Relaxed structures: amorphous SiO2/HfO2 with an oxide layer of 50% Ga and 50% Pr

Each slab has the added oxide between SiO2 below and HfO2 above. Learned potentials melted, quenched and relaxed it. DFT then relaxed only its middle, for up to 12 steps.

A slab (Ga4Hf24O108Pr4Si24), relaxed in r2SCAN:
164
Lattice="10.5 0 0 0 10.5 0 0 0 29" pbc="T T F"
O 4.413 2.258 5.231
O 3.94 5.146 5.281
O 2.058 3.404 5.42
O 4.41 7.723 5.535
O 5.436 10.142 5.622
O 2.868 0.084 5.692
O 1.858 6.798 5.69
O 9.622 7.086 5.739
Si 3.628 3.621 5.765
O 0.536 1.276 5.928
O 7.02 7.79 5.897
Si 4.308 0.776 5.98
Si 3.434 6.524 6.017
O 0.703 9.109 6.109
Si 5.616 8.594 6.186
Si 0.883 2.815 6.349
O 10.113 3.799 6.261
O 7.891 5.193 6.37
Si 0.564 7.515 6.367
Si 1.424 10.497 6.428
Si 8.194 6.815 6.49
Si 8.693 3.921 7.034
O 8.135 2.381 7.082
O 3.928 3.719 7.354
O 4.317 1.161 7.571
O 3.536 6.479 7.627
O 5.439 8.671 7.803
O 1.507 2.741 7.865
O 1.609 0.13 8.05
O 0.491 7.145 7.963
O 6.822 0.281 8.099
O 8.406 7.182 8.071
Si 4.563 2.6 8.308
Si 7.302 1.797 8.366
O 6.127 2.892 8.406
O 8.848 4.271 8.594
Si 1.221 1.483 8.852
Si 9.74 7.282 9.01
Si 6.03 9.64 8.953
Si 3.589 6.428 9.195
O 10.23 1.644 9.428
O 3.955 2.941 9.714
O 9.736 8.702 9.691
O 4.974 6.285 9.812
O 7.814 1.812 9.878
O 5.046 10.473 9.915
O 2.27 6.596 10.028
O 6.737 8.603 9.98
Si 8.825 4.881 10.109
O 9.89 6.11 10.084
O 2.037 1.678 10.513
O 7.451 5.48 10.621
Si 9.191 2.091 10.655
Ga 6.429 6.969 10.763
O 9.4 3.658 10.996
O 2.898 9.792 11.014
O 0.387 10.371 11.095
Si 3.53 2.621 11.223
Si 10.115 8.97 11.227
Si 4.389 10.314 11.37
Si 1.797 0.323 11.62
Si 1.895 6.782 11.67
O 0.684 7.916 11.814
O 4.308 1.348 11.9
O 8.777 9.242 12.049
O 9.029 1.387 12.076
O 3.567 3.833 12.178
O 3.259 7.406 12.273
O 1.345 5.518 12.393
O 5.785 6.943 12.479
O 4.942 9.443 12.606
Si 8.732 0.088 13.022
Si 4.602 7.876 13.074
O 1.965 0.523 13.161
O 7.442 0.087 13.944
Pr 4.847 4.855 14.042
O 9.94 10.381 14.06
Pr 0.33 6.251 14.365
O 4.443 7.699 14.652
O 8.947 7.696 14.697
O 1.76 8.079 14.766
O 5.569 2.93 14.917
Hf 1.307 9.972 14.909
Pr 5.187 0.75 15.021
O 6.71 5.655 15.229
O 3.021 5.299 15.448
Hf 8.452 9.41 15.695
O 9.677 5.119 15.84
Ga 3.064 7.119 15.843
O 2.957 10.489 15.855
Ga 8.189 6.414 15.995
O 6.496 9.786 16.132
O 10.451 9.671 16.35
Pr 6.439 4.096 16.963
O 8.144 7.966 17.132
O 8.443 2.832 17.269
O 1.922 6.802 17.332
O 4.288 3.407 17.479
O 4.927 0.931 17.615
Ga 9.694 4.263 17.564
O 4.698 6.081 17.588
O 1.098 4.051 17.735
O 8.369 0.134 17.801
Hf 2.982 4.866 17.839
O 8.252 5.535 17.813
O 1.309 1.138 17.86
Hf 3.083 10.42 17.956
O 4.444 8.908 18.224
Hf 6.376 9.942 18.16
Hf 10.348 10.134 18.327
O 1.699 9.156 18.69
Hf 8.211 2.078 19.143
Hf 4.694 2.358 19.241
O 6.511 3.207 19.182
Hf 8.276 7.059 19.166
Hf 4.959 7.17 19.235
Hf 1.161 7.281 19.242
O 9.863 8.451 19.223
Hf 1.141 2.566 19.3
O 6.683 8.406 19.339
O 9.796 3.399 19.352
O 2.946 3.535 19.523
O 6.526 0.758 19.708
O 3.198 0.89 19.704
O 10.118 6.064 19.696
O 3 6.258 19.653
O 10.035 0.949 19.777
O 6.526 6.005 19.769
O 1.284 2.032 21.37
O 4.785 2.03 21.368
O 8.286 2.03 21.368
O 1.284 7.282 21.378
O 4.784 7.28 21.373
O 8.289 7.279 21.376
O 1.286 4.756 21.57
O 4.785 4.756 21.569
O 8.288 4.754 21.568
O 1.287 10.005 21.567
O 4.787 10.004 21.565
O 8.29 10.003 21.568
Hf 3.037 0.619 21.853
Hf 6.539 0.617 21.852
Hf 10.038 0.619 21.855
Hf 3.036 5.871 21.861
Hf 6.537 5.868 21.859
Hf 10.037 5.87 21.862
Hf 1.286 3.283 22.956
Hf 4.786 3.28 22.954
Hf 8.287 3.28 22.954
Hf 1.287 8.535 22.96
Hf 4.787 8.533 22.957
Hf 8.289 8.533 22.959
O 3.038 1.988 23.324
O 6.536 1.988 23.322
O 10.034 1.987 23.327
O 3.042 7.239 23.333
O 6.534 7.24 23.327
O 10.035 7.237 23.336
O 3.035 4.429 23.384
O 6.536 4.429 23.382
O 10.037 4.428 23.384
O 3.036 9.681 23.38
O 6.538 9.681 23.379
O 10.039 9.679 23.383

A slab (Ga4Hf24O108Pr4Si24), relaxed in r2SCAN:
164
Lattice="10.5 0 0 0 10.5 0 0 0 29" pbc="T T F"
O 0.461 9.756 5.122
O 0.655 1.933 5.227
O 9.621 7.134 5.317
O 3.019 0.403 5.555
O 9.746 4.379 5.621
Si 1.363 0.512 5.731
Si 9.87 8.713 5.815
O 8.379 9.39 5.805
Si 10.28 2.947 6.212
O 5.738 10.232 6.234
Si 9.252 5.818 6.265
Si 4.124 10.233 6.612
O 7.651 5.815 6.67
O 4.944 6.432 6.748
O 3.642 8.702 6.673
O 8.962 2.128 6.75
Si 7.14 9.61 6.862
O 2.16 6.698 7.211
O 1.25 0.537 7.348
O 0.056 8.493 7.268
Si 3.674 7.267 7.383
O 0.745 3.134 7.527
Si 6.43 6.566 7.463
O 6.796 8.162 7.526
O 10.139 5.967 7.621
Si 0.728 7.141 7.864
O 7.773 0.113 7.976
O 4.055 0.388 8.105
Si 8.644 1.46 8.202
Si 0.999 1.764 8.384
O 6.143 5.999 8.984
O 3.961 7.389 8.978
O 10.055 1.349 9.053
O 7.684 2.364 9.146
O 2.268 1.954 9.303
O 1.255 7.172 9.414
Si 3.397 0.801 9.523
Si 2.767 6.932 10.068
O 2.546 10.069 10.137
Si 6.936 5.838 10.381
O 4.513 1.421 10.482
O 3.14 5.431 10.545
O 8.584 5.918 10.516
Si 7.54 2.926 10.646
O 6.669 4.274 10.649
O 9.056 3.349 11.164
O 2.622 7.859 11.418
O 0.263 9.328 11.363
Si 1.888 9.333 11.434
O 6.311 6.827 11.49
O 2.182 3.179 11.636
O 6.723 1.987 11.683
Si 9.23 4.947 11.669
Si 3.171 4.392 11.827
Si 5.079 2.038 11.88
O 4.654 3.636 12.082
O 0.201 5.099 12.214
O 8.229 8.601 12.2
O 5.575 9.092 12.544
Si 6.773 7.987 12.628
Pr 0.544 2.151 12.652
Si 9.721 9.104 12.66
O 2.34 10.11 12.78
O 8.21 5.04 12.979
O 4.603 1.193 13.132
O 9.616 0.156 13.214
O 3.107 5.332 13.164
O 10.436 8.048 13.62
Hf 4.164 9.787 13.678
O 9.001 2.692 13.902
Pr 5.364 5.402 14.039
O 6.654 7.216 14.013
Pr 1.1 6.212 14.088
Si 8.547 4.195 14.331
Ga 8.567 0.89 14.578
O 1.454 3.101 14.569
O 3.596 8.053 14.798
O 7.619 9.829 15.069
O 7.181 4.257 15.188
O 9.809 4.763 15.191
O 6.857 1.587 15.496
O 4.839 10.325 15.474
O 4.63 3.451 15.656
Si 6.384 0.027 15.834
Ga 2.93 2.938 15.852
O 9.605 1.361 16.033
Hf 0.169 3.083 16.22
Si 3.606 7.328 16.241
O 4.758 6.15 16.256
Ga 6.297 3.136 16.392
O 2.07 6.766 16.392
O 1.939 1.488 16.457
O 1.837 4.114 16.901
O 6.442 10.283 17.453
O 3.995 7.912 17.748
O 10.047 4.605 17.886
O 6.89 4.746 17.898
O 6.566 2.237 18.047
Hf 1.382 5.742 18.046
Pr 8.691 0.632 18.1
O 10.243 7.134 18.138
O 0.035 2.207 18.175
Hf 5.287 6.022 18.327
Hf 1.751 1.033 18.374
O 3.601 2.303 18.356
O 6.954 7.29 18.434
Hf 8.554 5.977 18.542
O 3.34 5.427 18.61
Hf 5.055 0.741 18.68
O 0.399 10.051 18.66
O 3.227 10.254 18.859
O 8.491 9.447 19.609
Hf 6.872 3.355 19.734
Hf 10.306 8.442 19.686
Hf 3.61 8.455 19.687
Hf 10.269 3.39 19.764
Hf 3.295 3.695 19.772
O 5.214 4.476 19.847
O 1.396 4.61 19.836
Ga 6.912 8.527 19.874
O 5.414 9.639 19.853
O 8.551 4.532 19.965
O 1.745 7.55 19.978
O 8.63 1.988 20.114
O 1.674 2.058 20.184
O 5.078 7.122 20.163
O 5.377 1.875 20.267
O 8.809 7.047 20.253
O 3.437 3.119 21.836
O 6.939 3.119 21.836
O 10.44 3.117 21.838
O 3.44 8.369 21.834
O 6.942 8.37 21.833
O 10.442 8.37 21.832
O 3.439 0.592 22.029
O 6.941 0.594 22.03
O 10.439 0.59 22.032
O 3.44 5.842 22.031
O 6.937 5.842 22.031
O 10.436 5.842 22.033
Hf 1.689 1.706 22.32
Hf 5.19 1.706 22.318
Hf 8.691 1.707 22.321
Hf 1.688 6.955 22.316
Hf 5.189 6.957 22.317
Hf 8.687 6.956 22.319
Hf 3.438 4.369 23.421
Hf 6.936 4.369 23.421
Hf 10.438 4.37 23.422
Hf 3.439 9.62 23.418
Hf 6.94 9.62 23.418
Hf 10.439 9.617 23.419
O 1.69 0.265 23.846
O 5.189 0.266 23.843
O 8.688 0.266 23.848
O 1.689 3.074 23.793
O 5.188 3.073 23.791
O 8.69 3.075 23.793
O 1.688 5.515 23.844
O 5.188 5.515 23.845
O 8.685 5.515 23.847
O 1.688 8.324 23.787
O 5.191 8.325 23.788
O 8.689 8.325 23.789

A slab (Ga4Hf24O108Pr4Si24), relaxed in r2SCAN:
164
Lattice="10.5 0 0 0 10.5 0 0 0 29" pbc="T T F"
O 3.448 8.718 5.155
O 0.634 7.739 5.31
O 6.03 9.548 5.285
O 8.596 8.468 5.643
O 4.009 0.845 5.751
O 7.993 0.663 5.916
Si 2.166 7.961 5.881
Si 4.506 9.771 5.866
O 9.42 3.087 6.035
O 9.349 5.873 6.126
O 2.666 6.396 6.107
Si 7.485 9.611 6.058
O 3.148 3.468 6.218
Si 9.773 7.464 6.199
O 10.472 0.589 6.301
Si 9.185 1.55 6.594
Si 3.411 1.947 6.814
Si 9.834 4.478 6.84
Si 2.521 4.906 6.815
O 0.948 4.583 6.989
O 1.863 9.152 6.995
Si 1.078 0.036 7.356
O 2.069 1.305 7.472
O 4.611 9.432 7.464
O 7.209 9.273 7.62
O 10.144 7.732 7.776
O 4.399 2.02 8.111
O 8.902 1.745 8.194
O 3.348 5.159 8.172
O 9.188 4.302 8.329
Si 5.838 8.989 8.418
O 0.243 10.16 8.696
O 5.655 7.423 8.807
Si 10.194 8.66 9.112
Si 9.328 2.954 9.2
Si 4.837 1.138 9.466
O 5.6 10.171 9.512
O 0.369 2.892 9.703
Si 3.768 5.037 9.722
O 5.338 4.762 9.852
O 8.777 8.883 9.884
Ga 6.125 6.344 10.136
O 0.588 7.675 10.059
O 5.943 2.087 10.163
O 3.535 0.992 10.413
O 2.844 3.83 10.362
O 8.354 3.067 10.459
O 3.565 6.383 10.696
Si 1.22 3.665 10.836
O 0.672 5.167 11.008
O 7.927 0.584 11.133
Si 7.269 2.037 11.065
Si 8.747 9.718 11.317
Si 0.465 6.734 11.359
O 7.064 6.374 11.607
Ga 3.188 2.169 11.695
O 10.237 9.854 11.819
O 1.501 2.704 12.091
O 9.598 6.876 12.183
Si 3.277 6.777 12.276
O 1.696 7.234 12.325
O 7.85 8.815 12.369
O 6.873 2.557 12.525
Si 8.043 7.211 12.568
O 4.205 7.905 12.936
O 4.278 2.114 13.092
O 3.409 5.395 13.136
Si 5.685 2.654 13.6
Pr 0.911 9.443 13.718
O 5.652 4.284 13.966
O 9.41 3.229 14.085
O 7.79 6.864 14.139
Si 4.277 5.027 14.454
O 0.198 0.81 14.578
Ga 4.275 8.091 14.829
O 6.248 2.043 14.97
Si 10.236 2.248 15.056
O 0.073 7.714 15.057
O 2.51 8.391 15.13
O 3.519 3.937 15.38
Pr 7.833 3.978 15.439
O 4.67 6.306 15.362
O 1.057 3.03 15.629
Hf 8.813 7.389 15.775
O 5.102 9.243 15.929
Pr 6.858 0.168 16.114
Si 2.108 4.018 16.242
O 9.136 2.122 16.315
Ga 1.492 7.408 16.336
O 8.704 9.29 16.318
O 1.85 5.59 16.4
O 9.224 5.567 16.355
O 2.646 3.536 17.734
O 2.771 7.761 17.777
Pr 4.147 5.734 17.864
O 0.216 7.55 17.865
O 5.449 0.519 18.041
O 5.353 3.67 18.016
O 8.014 3.915 17.992
O 8.184 7.362 17.982
O 2.921 0.456 18.055
O 8.055 0.477 18.137
O 5.452 7.632 18.128
O 0.08 0.429 18.187
O 0.054 3.901 18.233
Hf 4.131 9.245 18.315
Hf 9.318 2.181 18.425
Hf 9.291 5.572 18.415
Hf 9.291 9.271 18.37
Hf 4.071 2.113 18.481
O 2.533 5.675 19.54
Hf 1.505 0.422 19.611
Hf 1.463 3.939 19.645
Hf 6.654 3.933 19.599
Hf 6.743 7.39 19.617
Hf 1.502 7.475 19.57
Hf 6.728 0.446 19.697
O 7.86 5.64 19.845
O 2.66 9.166 19.833
O 7.859 9.159 19.821
O 2.642 2.234 19.903
O 7.853 2.223 19.889
O 5.376 5.661 20.012
O 0.078 5.785 20.044
O 0.102 9.121 20.035
O 5.314 2.135 20.104
O 0.112 2.161 20.09
O 5.31 9.299 20.054
O 1.234 0.44 21.739
O 6.484 0.435 21.74
O 1.232 3.949 21.74
O 6.482 3.939 21.741
O 1.234 7.437 21.735
O 6.483 7.441 21.738
O 3.958 0.437 21.931
O 9.21 0.444 21.933
O 3.957 3.938 21.933
O 9.205 3.943 21.931
O 3.958 7.438 21.931
O 9.208 7.441 21.927
Hf 5.073 2.188 22.224
Hf 10.322 2.194 22.223
Hf 5.073 5.69 22.223
Hf 10.325 5.692 22.221
Hf 5.076 9.188 22.224
Hf 10.325 9.19 22.218
Hf 2.49 0.437 23.321
Hf 7.74 0.438 23.322
Hf 2.488 3.94 23.322
Hf 7.739 3.941 23.324
Hf 2.489 7.438 23.319
Hf 7.742 7.439 23.321
O 1.196 2.196 23.693
O 3.636 2.187 23.746
O 6.445 2.189 23.694
O 8.886 2.192 23.749
O 1.197 5.696 23.696
O 3.639 5.689 23.747
O 6.448 5.693 23.694
O 8.889 5.691 23.747
O 1.198 9.189 23.69
O 3.638 9.188 23.747
O 6.448 9.19 23.697
O 8.89 9.189 23.743

A slab (Ga4Hf24O108Pr4Si24), relaxed in r2SCAN:
164
Lattice="10.5 0 0 0 10.5 0 0 0 29" pbc="T T F"
O 6.463 9.793 5.309
O 0.962 0.732 5.363
O 8.982 10.395 5.37
O 8.366 7.775 5.547
O 3.79 0.089 5.591
O 9.45 2.54 5.611
O 7.145 3.904 5.69
O 9.337 5.275 5.92
Si 7.912 9.303 5.888
Si 9.97 1.032 5.971
O 4.889 5.607 5.994
O 4.597 8.189 6.038
Si 5.062 9.721 6.147
Si 2.286 0.317 6.227
O 4.737 3.018 6.234
Si 8.681 3.822 6.258
Si 5.747 4.28 6.425
Si 9.066 6.73 6.602
Si 4.341 6.861 6.899
O 0.046 7.358 6.932
O 1.889 9.407 6.939
O 2.49 1.681 7.101
O 2.732 6.909 7.244
Si 3.699 2.698 7.423
Si 1.471 7.931 7.496
O 7.829 9.237 7.522
O 9.979 0.842 7.587
O 5.452 10.163 7.687
O 8.748 3.639 7.878
O 8.011 6.479 7.862
O 3.157 4.156 7.964
O 6.177 4.528 7.976
O 5.326 6.929 8.208
O 4.516 2.015 8.642
O 0.675 4.201 8.602
Si 6.609 5.971 8.583
Si 6.807 9.943 8.577
O 7.648 0.827 8.915
Si 9.254 0.748 8.996
Si 9.758 3.587 9.131
O 1.156 8.111 9.062
Si 2.172 4.266 9.232
O 9.934 2.036 9.758
O 9.79 9.949 9.775
O 6.503 9.298 9.996
Si 3.78 1.88 10.118
O 2.424 2.908 10.108
O 2.504 5.57 10.078
Si 0.033 8.512 10.134
O 6.984 6.164 10.155
O 9.441 7.342 10.326
O 9.059 4.298 10.365
O 3.045 0.525 10.532
Si 8.13 6.798 11.16
O 4.733 2.453 11.297
O 0.835 9.004 11.427
O 3.898 7.316 11.502
Pr 1.102 0.984 11.552
Si 2.84 6.077 11.589
Si 6.724 9.439 11.622
Si 8.967 4.145 12.005
O 7.591 8.104 11.954
O 7.466 0.283 12.094
O 8.549 5.709 12.3
O 1.484 6.537 12.303
O 5.278 9.385 12.348
O 10.467 3.654 12.425
O 3.551 4.942 12.474
O 7.871 3.147 12.602
Si 4.455 8.078 12.832
Hf 4.16 3.176 13.021
O 2.333 2.365 13.214
Ga 7.1 1.62 13.271
Hf 1.237 8.254 13.28
O 0.578 10.236 13.539
O 5.534 7.151 13.612
O 3.164 8.453 13.748
Ga 0.84 3.221 13.963
O 5.525 2.198 14.063
O 0.053 7.413 14.581
O 5.472 4.717 14.675
O 10.039 2.197 14.89
Si 5.883 6.262 14.905
Ga 10.262 0.323 15.024
O 7.606 1.222 15.037
O 1.278 4.02 15.534
O 7.436 6.425 15.461
O 9.077 9.478 15.658
O 1.31 0.904 16.027
Hf 9.214 7.419 15.974
Pr 6.562 3.244 16.13
O 4.778 6.822 16.058
O 6.214 9.052 16.127
Hf 7.482 0.028 16.551
Si 5.032 8.245 16.835
Hf 0.193 2.69 16.862
Pr 2.44 5.485 16.91
O 3.634 9.004 17.033
O 0.131 6.452 17.153
O 5.938 1.227 17.298
O 9.18 3.932 17.338
O 9.011 1.182 17.397
Hf 2.069 10.304 17.413
O 4.755 4.324 17.541
O 0.644 9.007 17.471
O 8.612 7.861 17.999
O 1.54 3.717 18.067
O 5.572 7.822 18.35
O 3.399 0.909 18.497
O 0.755 1.01 18.604
O 2.257 7.18 18.846
Hf 0.273 7.594 18.811
O 7.108 3.24 18.938
O 7.296 10.142 19.004
Hf 5.289 0.778 19.099
Hf 8.761 4.361 19.244
Hf 9.274 0.678 19.291
Hf 5.541 4.436 19.282
O 7.195 5.821 19.384
Hf 7.34 7.872 19.405
Ga 3.84 7.758 19.581
Pr 2.138 2.417 19.789
O 4.686 2.589 19.948
O 9.767 2.618 19.935
O 9.893 6.009 19.9
O 9.921 9.37 19.922
O 4.519 6.062 19.994
O 4.571 9.478 19.958
O 8.475 0.794 21.548
O 8.475 4.29 21.548
O 8.477 7.788 21.545
O 3.222 0.788 21.562
O 3.223 4.278 21.569
O 3.225 7.776 21.561
O 5.745 0.79 21.746
O 5.749 7.786 21.742
O 0.5 0.79 21.758
O 0.5 4.288 21.761
O 5.747 4.288 21.751
O 0.503 7.79 21.753
Hf 4.628 2.538 22.048
Hf 9.884 2.54 22.04
Hf 4.63 6.036 22.047
Hf 9.886 6.04 22.036
Hf 4.632 9.536 22.039
Hf 9.887 9.54 22.037
Hf 1.968 0.786 23.149
Hf 7.216 0.79 23.131
Hf 7.219 4.29 23.133
Hf 1.967 7.785 23.146
Hf 7.218 7.789 23.128
Hf 1.966 4.285 23.153
O 3.259 2.53 23.526
O 8.506 2.544 23.505
O 3.258 6.035 23.521
O 8.507 6.044 23.5
O 3.259 9.531 23.51
O 8.506 9.54 23.498
O 0.815 2.537 23.577
O 6.067 2.54 23.567
O 0.815 6.04 23.573
O 6.068 6.043 23.567
O 0.816 9.538 23.574
O 6.067 9.54 23.561

A slab (Ga4Hf24O108Pr4Si24), relaxed in r2SCAN:
164
Lattice="10.5 0 0 0 10.5 0 0 0 29" pbc="T T F"
O 3.967 4.629 5.134
O 3.258 1.998 5.37
O 1.226 3.705 5.426
O 4.621 7.228 5.467
Si 2.859 3.557 5.729
O 6.643 5.344 5.797
Si 5.016 5.669 5.881
O 6.356 9.007 6.132
O 9.648 1.973 6.198
O 9.304 4.615 6.177
O 8.404 7.239 6.235
O 3.869 9.921 6.186
Si 10.417 3.417 6.408
Si 4.815 8.59 6.401
O 8.76 9.915 6.359
Si 3.644 0.997 6.616
Si 8.084 5.656 6.562
Si 7.81 8.662 6.764
Si 8.967 0.831 7.147
O 5.014 1.647 7.205
O 2.965 3.715 7.341
O 4.716 5.544 7.459
O 7.546 1.38 7.705
O 2.458 1.23 7.758
O 0.539 3.223 7.927
O 4.599 8.04 7.931
O 2.336 6.853 8.115
O 8.011 5.58 8.191
Si 2.073 2.758 8.293
O 9.85 0.458 8.441
Si 6.07 1.26 8.352
Si 3.93 6.607 8.357
O 7.625 8.585 8.397
O 5.637 10.237 8.72
O 10.43 6.488 8.915
O 0.984 8.976 9.006
Si 1.22 7.403 9.137
Si 9.044 5.896 9.481
Si 6.697 9.311 9.536
Si 0.096 10.159 9.625
O 6.01 2.069 9.736
O 2.515 3.032 9.778
O 4.023 6.203 9.937
O 9.23 4.41 10.111
O 1.027 0.769 10.348
O 7.441 10.484 10.406
O 6.126 8.228 10.62
O 1.712 7.196 10.66
O 9.683 9.392 10.717
O 8.772 6.913 10.772
Si 6.775 1.346 11.001
Si 3.057 3.425 11.243
Si 2.924 6.268 11.157
O 7.915 2.469 11.367
Si 9.164 3.515 11.445
O 4.589 3.684 11.439
O 2.297 4.836 11.594
Si 9.283 8.197 11.739
Si 1.06 1.477 11.806
O 0.031 2.751 11.787
O 2.506 2.18 12.168
Si 6.423 7.943 12.209
O 5.896 1.094 12.287
O 3.562 6.943 12.45
O 7.891 8.587 12.558
Pr 6.309 4.178 12.708
O 8.745 4.429 12.7
O 10.447 8.039 12.847
O 0.697 0.458 12.929
O 6.415 6.489 12.884
O 5.275 8.728 13.149
Si 3.88 7.939 13.671
Ga 0.899 9.363 13.747
O 2.788 9.127 13.844
Pr 4.796 0.633 14.229
O 5.902 2.877 14.458
Pr 10.004 4.547 14.637
O 4.13 6.978 14.969
O 9.16 6.59 15.344
O 0.26 10.048 15.313
O 8.528 1.293 15.466
Pr 6.983 7.631 15.489
O 1.355 5.458 15.584
O 5.326 9.325 15.718
Si 9.424 0.072 16.019
Hf 6.947 2.511 16.125
O 8.507 3.915 16.147
Ga 2.757 6.555 16.111
O 8.394 9.309 16.234
O 1.563 7.965 16.387
O 5.327 1.286 16.481
Ga 0.034 6.899 16.481
O 6.368 4.202 17.397
Hf 4.817 10.041 17.517
O 9.961 0.201 17.633
O 2.892 0.386 17.592
O 2.989 5.792 17.77
O 7.098 7.557 17.812
O 10.358 5.486 17.858
O 7.606 2.114 18.037
O 10.43 2.97 18.053
O 10.184 8.062 18.051
O 3.472 8.465 18.089
Hf 1.6 9.33 18.077
O 3.317 3.172 18.181
Hf 8.605 3.984 18.21
O 6.671 10.131 18.317
Hf 1.562 4.27 18.43
Hf 8.439 9.268 18.376
Ga 4.967 3.996 18.534
Hf 3.097 1.508 19.429
O 5.013 5.604 19.44
O 4.774 0.456 19.487
Hf 10.187 1.508 19.511
O 8.396 5.552 19.499
Hf 3.381 6.965 19.496
O 1.377 0.324 19.574
Hf 6.741 1.259 19.623
Hf 10.23 6.7 19.594
Hf 6.689 6.756 19.589
O 8.61 0.24 19.85
O 1.555 8.136 19.839
O 1.519 5.603 19.873
O 1.523 2.882 20.013
O 5.296 2.856 19.969
O 8.526 8.038 20.041
O 8.671 2.917 20.056
O 5.115 8.027 20.062
O 3.325 1.705 21.668
O 6.821 1.707 21.666
O 10.32 1.704 21.663
O 3.324 6.955 21.666
O 6.818 6.955 21.668
O 10.323 6.954 21.663
O 3.325 4.232 21.859
O 6.819 4.233 21.86
O 10.324 4.23 21.858
O 3.325 9.481 21.859
O 6.821 9.483 21.858
O 10.322 9.482 21.858
Hf 1.575 3.116 22.146
Hf 8.571 3.116 22.148
Hf 1.573 8.367 22.145
Hf 5.073 8.365 22.149
Hf 8.572 8.367 22.147
Hf 5.072 3.115 22.15
Hf 6.823 0.452 23.25
Hf 10.323 0.454 23.248
Hf 3.324 5.701 23.25
Hf 10.324 5.702 23.247
Hf 3.325 0.451 23.25
Hf 6.821 5.701 23.252
O 1.569 1.747 23.62
O 5.076 1.746 23.626
O 8.575 1.746 23.623
O 1.57 6.996 23.616
O 5.072 6.994 23.624
O 8.574 6.993 23.617
O 1.576 4.554 23.673
O 5.071 4.551 23.681
O 8.572 4.552 23.674
O 1.575 9.806 23.671
O 5.074 9.803 23.677
O 8.572 9.804 23.674

A slab (Ga4Hf24O108Pr4Si24), relaxed in r2SCAN:
164
Lattice="10.5 0 0 0 10.5 0 0 0 29" pbc="T T F"
O 2.502 4.258 5.053
O 5.231 5.897 5.275
O 10.445 3.09 5.471
Si 3.899 4.96 5.702
O 7.493 2.953 5.897
O 7.966 6.501 5.932
O 4.702 3.563 6.03
Si 1.437 3.488 6.066
Si 9.06 3.06 6.412
Si 6.396 6.218 6.419
O 0.376 6.528 6.445
O 2.119 2.193 6.73
O 3.147 6.063 6.675
Si 6.14 3.351 6.779
Si 9.309 6.097 6.815
O 9.16 4.525 7.056
O 5.918 7.503 7.275
O 9.197 1.808 7.445
O 1.319 4.409 7.426
O 6.425 4.864 7.356
Si 1.668 5.991 7.365
O 5.834 2.175 7.849
O 5.696 10.062 8.013
O 3.481 0.656 8.095
Si 2.323 1.757 8.283
O 9.209 6.753 8.263
Si 6.169 8.598 8.434
Si 5.029 0.92 8.513
O 7.749 8.847 8.626
O 0.892 1.212 8.804
O 1.892 6.64 8.845
Si 9.854 1.72 8.928
Si 8.847 7.85 9.327
O 2.855 2.75 9.46
O 10.038 3.1 9.714
O 10.367 8.219 9.816
O 9.014 0.717 9.858
Si 0.795 6.865 10.044
O 5.747 8.336 10.026
O 10.392 5.565 10.135
O 4.852 1.25 10.154
O 8.057 7.259 10.624
Si 3.425 1.883 10.72
O 8.085 4.304 10.829
Si 9.691 4.258 10.791
O 2.418 0.657 11.119
Si 6.949 8.313 11.161
Si 8.977 0.246 11.397
O 7.771 9.687 11.407
O 1.503 6.986 11.477
O 10.459 10.192 11.832
O 3.43 2.779 12.044
O 5.738 5.168 11.95
O 10.226 4.165 12.306
Si 1.482 10.485 12.273
Ga 7.407 4.592 12.439
O 3.948 7.19 12.441
O 8.628 1.393 12.471
O 2.376 9.148 12.621
Si 2.38 7.528 12.703
O 6.478 7.939 12.65
Si 4.71 5.842 12.925
Si 3.108 3.361 13.545
O 3.514 4.922 13.459
O 8.131 5.998 13.56
O 1.629 0.733 13.678
Si 7.658 1.711 13.748
O 6.383 0.77 13.827
O 7.375 3.331 13.786
Si 6.995 7.083 13.938
Pr 4.207 0.165 13.978
O 1.876 6.956 14.111
O 1.653 3.341 14.234
Pr 0.171 5.237 14.217
O 5.551 6.316 14.316
O 4.275 2.579 14.37
O 8.571 1.656 15.15
O 7.328 8.027 15.173
Pr 0.552 1.481 15.57
O 4.453 9.411 15.748
O 10.161 7.198 15.902
Ga 8.03 3.223 16.008
Pr 3.958 7.095 16.01
O 2.99 1.252 16.145
O 9.719 4.025 16.142
Ga 8.745 8.393 16.178
O 3.381 4.368 16.325
O 2.11 8.753 16.296
Hf 4.478 2.757 16.369
O 6.309 3.688 16.441
O 9.78 9.869 16.363
Si 0.998 7.652 16.714
O 1.803 6.297 17.118
Hf 3.196 10.228 17.395
O 5.055 0.928 17.729
O 0.979 0.624 17.869
O 4.962 6.102 17.889
O 8.187 3.07 18.046
Ga 2.761 4.662 18.05
O 8.038 8.415 17.982
O 8.067 5.638 18.105
O 8.056 0.428 18.239
O 1.202 3.535 18.195
O 0.602 8.248 18.187
O 4.559 8.744 18.215
Hf 9.765 4.388 18.299
O 4.443 3.486 18.382
Hf 6.316 4.63 18.474
Hf 6.339 9.885 18.525
Hf 9.848 9.916 18.458
O 2.99 0.697 19.308
O 2.844 5.861 19.497
O 10.071 5.981 19.535
Hf 1.241 1.919 19.58
Hf 8.152 7.095 19.615
Hf 4.606 7.22 19.619
Hf 8.111 1.847 19.707
Hf 4.559 1.929 19.701
Hf 1.259 7.12 19.766
O 9.949 0.821 19.915
O 6.271 0.698 20.014
O 9.785 3.294 20.049
O 6.359 6.01 19.978
O 6.425 3.254 20.057
O 6.404 8.504 20.059
O 2.832 3.047 20.249
O 2.839 8.342 20.176
O 9.708 8.53 20.153
O 1.097 2.052 21.788
O 4.594 2.052 21.788
O 8.096 2.055 21.787
O 1.098 7.303 21.79
O 4.596 7.303 21.791
O 8.099 7.304 21.79
O 1.103 4.58 21.985
O 4.601 4.579 21.984
O 8.102 4.581 21.982
O 1.101 9.828 21.984
O 4.6 9.828 21.984
O 8.101 9.83 21.981
Hf 2.851 3.464 22.274
Hf 6.351 3.466 22.272
Hf 9.851 3.466 22.272
Hf 2.85 8.715 22.276
Hf 6.35 8.716 22.273
Hf 9.85 8.716 22.274
Hf 1.101 0.801 23.372
Hf 4.601 0.801 23.372
Hf 8.102 0.802 23.37
Hf 4.603 6.049 23.374
Hf 1.103 6.051 23.374
Hf 8.102 6.05 23.373
O 2.847 2.094 23.747
O 6.348 2.095 23.743
O 9.848 2.095 23.743
O 2.848 7.344 23.749
O 6.348 7.345 23.746
O 9.851 7.345 23.747
O 2.854 4.902 23.799
O 6.354 4.904 23.798
O 9.852 4.904 23.798
O 2.852 10.153 23.798
O 6.353 10.154 23.797
O 9.851 10.154 23.798
